Relaxed structures: BaSb on amorphous SiO2

The learned potential PET-MAD made the oxide and the electrode by melting and quenching. DFT then relaxed the atoms toward forces of 0.1 eV/Å.

A periodic stack of oxide and electrode (Ba13O68Sb13Si34), relaxed in r2SCAN:
128
Lattice="10.5 0 0 0 10.5 0 0 0 26.1825" pbc="T T T"
O 5.031 1.428 0.104
O 8.149 8.355 0.816
Si 9.61 7.631 0.904
O 3.033 0.318 1.24
Si 6.651 8.839 1.159
Si 5.636 1.306 1.588
O 0.01 8.788 1.563
O 6.444 10.399 1.715
O 9.907 6.289 1.816
O 6.282 2.746 2.078
O 6.256 7.76 2.277
O 0.956 0.503 2.451
Si 2.558 0.81 2.762
O 4.39 1.62 2.765
O 1.944 6.068 2.75
Si 0.001 9.797 2.796
O 4.065 4.376 2.945
Si 0.364 5.728 3.027
Si 5.072 3.134 3.159
O 0.34 4.128 3.309
O 9.045 10.391 3.282
O 2.128 2.177 3.645
Si 3.249 5.652 3.635
O 4.293 6.885 3.67
Si 5.817 7.373 3.739
O 3.084 10.111 3.794
O 0.569 9.022 4.113
Si 0.811 2.915 4.306
O 10.293 6.427 4.378
O 9.901 2.08 4.5
O 6.754 6.261 4.49
O 5.734 3.238 4.609
Si 8.958 0.775 4.655
O 6.012 8.705 4.658
O 7.388 1.003 5.046
O 2.763 5.431 5.144
Si 3.362 10.041 5.371
O 4.535 0.684 5.613
Si 0.437 9.433 5.657
O 1.295 3.354 5.8
O 9.665 10.416 5.867
Si 10.214 6.506 5.979
Si 6.124 0.864 6.072
Si 7.059 6.105 6.086
O 1.877 10.116 6.123
Si 5.401 3.526 6.189
Si 5.643 8.658 6.242
O 4.013 8.76 6.189
O 3.822 3.507 6.359
O 8.65 6.158 6.408
Si 2.332 4.53 6.494
O 0.078 8.064 6.468
O 6.366 4.758 6.624
O 0.726 5.594 6.797
O 6.332 7.352 6.889
O 6.356 9.972 6.917
O 6.031 2.207 6.97
Ba 3.349 1.623 8.578
Ba 10.019 3.971 8.725
Ba 1.532 7.914 8.865
Sb 2.978 4.833 9.006
Ba 7.819 9.179 9.348
Sb 0.3 0.687 10.136
Sb 4.321 9.583 10.447
Sb 8.24 1.744 10.788
Sb 9.83 6.484 11.035
Sb 6.125 7.941 11.921
Ba 2.839 6.884 12.36
Ba 7.194 4.71 12.742
Ba 0.516 3.238 12.764
Ba 9.405 9.382 13.037
Ba 4.686 0.79 13.536
Sb 3.76 4.202 14.204
Sb 1.906 9.402 14.565
Sb 6.492 8.453 14.714
Sb 8.269 1.881 14.761
Sb 9.224 4.388 15.66
Sb 4.037 8.623 16.216
Ba 1.572 6.135 16.677
Sb 3.633 3.13 16.843
Ba 6.057 5.555 16.811
Ba 0.662 1.288 16.851
Ba 6.285 0.63 17.349
Si 0.316 8.725 18.805
O 7.752 10.125 18.965
O 0.494 10.453 19.201
O 6.987 7.613 19.498
O 1.736 8.295 19.647
O 9.568 8.348 19.877
Si 8.033 8.9 19.904
O 5.377 5.517 20.043
O 2.815 5.976 20.032
O 4.417 7.98 20.242
Si 5.781 7.085 20.427
O 1.228 2.097 20.454
Si 2.84 7.56 20.493
Si 0.695 0.564 20.671
O 3.457 3.523 20.675
Si 3.957 5.056 20.742
Si 2.081 3.072 21.428
O 7.668 9.192 21.496
O 9.919 0.452 21.729
O 1.655 10.234 21.75
O 1.211 4.38 21.893
O 6.245 7.104 21.981
O 2.593 7.584 22.111
O 4.093 5.482 22.318
Si 7.052 8.323 22.69
O 2.452 2.29 22.796
Si 0.409 10.216 22.845
Si 3.281 6.593 23.2
Si 0.905 4.914 23.415
O 10.186 5.989 23.373
O 0.037 8.755 23.417
O 5.996 9.191 23.579
O 8.177 7.694 23.677
O 2.165 5.749 24.019
Si 9.742 7.444 23.978
O 0.651 0.784 24.058
Si 1.564 2.133 24.148
O 0.721 3.537 24.304
O 4.139 7.452 24.268
Si 4.884 8.827 24.697
O 3.795 10.02 24.942
O 2.593 1.897 25.368
O 10.023 7.32 25.569
Si 3.565 0.762 25.966
O 5.667 8.626 26.099
